Relaxed crystal structures

BaTi5O11 (P21/c), relaxed in r2SCANh:
{"group": "P2_1/c", "cell": {"a": 7.524, "b": 14.052, "c": 9.917, "beta": 130.27}, "sites": [["Ba", "4e", 0.0345, 0.0821, 0.2349], ["Ti", "4e", 0.0246, 0.6612, 0.6561], ["Ti", "4e", 0.2392, 0.1757, 0.6895], ["Ti", "4e", 0.2955, 0.6612, 0.0514], ["Ti", "4e", 0.4761, 0.5095, 0.7312], ["Ti", "4e", 0.49, 0.1742, 0.0699], ["O", "4e", 0.02, 0.604, 0.8401], ["O", "4e", 0.013, 0.7475, 0.0066], ["O", "4e", 0.2113, 0.5718, 0.6712], ["O", "4e", 0.2342, 0.2393, 0.8708], ["O", "4e", 0.2473, 0.0871, 0.0252], ["O", "4e", 0.2673, 0.741, 0.875], ["O", "4e", 0.2812, 0.0834, 0.5841], ["O", "4e", 0.3, 0.5909, 0.2286], ["O", "4e", 0.4792, 0.241, 0.2425], ["O", "4e", 0.4981, 0.0982, 0.9114], ["O", "4e", 0.5059, 0.5744, 0.1067]]}

SrTi5O11 (P21/c), relaxed in r2SCANh:
{"group": "P2_1/c", "cell": {"a": 7.462, "b": 13.898, "c": 9.921, "beta": 130.21}, "sites": [["Sr", "4e", 0.0626, 0.0782, 0.2683], ["Ti", "4e", 0.0155, 0.6603, 0.6547], ["Ti", "4e", 0.2468, 0.1767, 0.6909], ["Ti", "4e", 0.2881, 0.6606, 0.0515], ["Ti", "4e", 0.4635, 0.5086, 0.7239], ["Ti", "4e", 0.5045, 0.174, 0.0729], ["O", "4e", 0.0136, 0.601, 0.8398], ["O", "4e", 0.0062, 0.7484, 0.0057], ["O", "4e", 0.2022, 0.5662, 0.6758], ["O", "4e", 0.2417, 0.2404, 0.8718], ["O", "4e", 0.2566, 0.0863, 0.0255], ["O", "4e", 0.2542, 0.7416, 0.8723], ["O", "4e", 0.2879, 0.0827, 0.5859], ["O", "4e", 0.289, 0.5901, 0.2262], ["O", "4e", 0.4905, 0.242, 0.243], ["O", "4e", 0.5097, 0.0985, 0.9134], ["O", "4e", 0.5108, 0.5779, 0.1103]]}

BaZr5O11 (P21/c), relaxed in r2SCANh:
{"group": "P2_1/c", "cell": {"a": 8.003, "b": 15.011, "c": 10.802, "beta": 129.73}, "sites": [["Ba", "4e", 0.0909, 0.071, 0.2989], ["Zr", "4e", 0.0167, 0.6629, 0.6566], ["Zr", "4e", 0.25, 0.1779, 0.6935], ["Zr", "4e", 0.2847, 0.6635, 0.0528], ["Zr", "4e", 0.4507, 0.5068, 0.7157], ["Zr", "4e", 0.5109, 0.1734, 0.0743], ["O", "4e", 0.0127, 0.6058, 0.8394], ["O", "4e", 0.0129, 0.7423, 0.014], ["O", "4e", 0.1946, 0.5625, 0.6788], ["O", "4e", 0.2416, 0.2377, 0.871], ["O", "4e", 0.2599, 0.0892, 0.0251], ["O", "4e", 0.2543, 0.7384, 0.8729], ["O", "4e", 0.2967, 0.0812, 0.5964], ["O", "4e", 0.2964, 0.5906, 0.2302], ["O", "4e", 0.4926, 0.2407, 0.2411], ["O", "4e", 0.5096, 0.1033, 0.909], ["O", "4e", 0.5103, 0.577, 0.1151]]}

SrZr5O11 (P21/c), relaxed in r2SCANh:
{"group": "P2_1/c", "cell": {"a": 7.862, "b": 15.093, "c": 10.793, "beta": 129.4}, "sites": [["Sr", "4e", 0.122, 0.0537, 0.3283], ["Zr", "4e", 0.0137, 0.6637, 0.6562], ["Zr", "4e", 0.255, 0.1791, 0.6939], ["Zr", "4e", 0.2834, 0.6634, 0.0533], ["Zr", "4e", 0.4451, 0.506, 0.7133], ["Zr", "4e", 0.5218, 0.1703, 0.0762], ["O", "4e", 0.0107, 0.6043, 0.8411], ["O", "4e", 0.0107, 0.7429, 0.0131], ["O", "4e", 0.1898, 0.5588, 0.6855], ["O", "4e", 0.2471, 0.2347, 0.8724], ["O", "4e", 0.2644, 0.0895, 0.0268], ["O", "4e", 0.2535, 0.7358, 0.8734], ["O", "4e", 0.303, 0.0814, 0.5989], ["O", "4e", 0.2866, 0.589, 0.2274], ["O", "4e", 0.498, 0.2391, 0.241], ["O", "4e", 0.5197, 0.1037, 0.9094], ["O", "4e", 0.5112, 0.5762, 0.1132]]}

RaTi5O11 (P21/c), relaxed in r2SCANh:
{"group": "P2_1/c", "cell": {"a": 7.548, "b": 14.152, "c": 9.949, "beta": 130.23}, "sites": [["Ra", "4e", 0.0274, 0.082, 0.2275], ["Ti", "4e", 0.0328, 0.6625, 0.6595], ["Ti", "4e", 0.2354, 0.1763, 0.6892], ["Ti", "4e", 0.2994, 0.6622, 0.0521], ["Ti", "4e", 0.4832, 0.5101, 0.736], ["Ti", "4e", 0.4802, 0.1727, 0.0665], ["O", "4e", 0.025, 0.606, 0.8416], ["O", "4e", 0.0183, 0.7461, 0.0095], ["O", "4e", 0.2186, 0.5745, 0.6726], ["O", "4e", 0.2291, 0.2387, 0.869], ["O", "4e", 0.2406, 0.0886, 0.0239], ["O", "4e", 0.2764, 0.7404, 0.8781], ["O", "4e", 0.2777, 0.0836, 0.5845], ["O", "4e", 0.3065, 0.5915, 0.231], ["O", "4e", 0.4723, 0.2405, 0.2415], ["O", "4e", 0.4906, 0.0982, 0.9096], ["O", "4e", 0.5026, 0.5726, 0.105]]}

ZrO2 (I41/amd), relaxed in r2SCANh:
{"group": "I4_1/amd", "origin": 1, "cell": {"a": 4.006, "c": 10.67}, "sites": [["Zr", "4a", 0, 0, 0], ["O", "8e", 0, 0, 0.2013]]}

TiO2 (C2/m), relaxed in r2SCANh:
{"group": "C2/m", "cell": {"a": 12.154, "b": 3.724, "c": 6.537, "beta": 107.01}, "sites": [["Ti", "4i", 0.1946, 0, 0.2824], ["Ti", "4i", 0.1006, 0, 0.7093], ["O", "4i", 0.133, 0, 0.0037], ["O", "4i", 0.2639, 0, 0.6533], ["O", "4i", 0.0583, 0, 0.3708], ["O", "4i", 0.3614, 0, 0.2941]]}
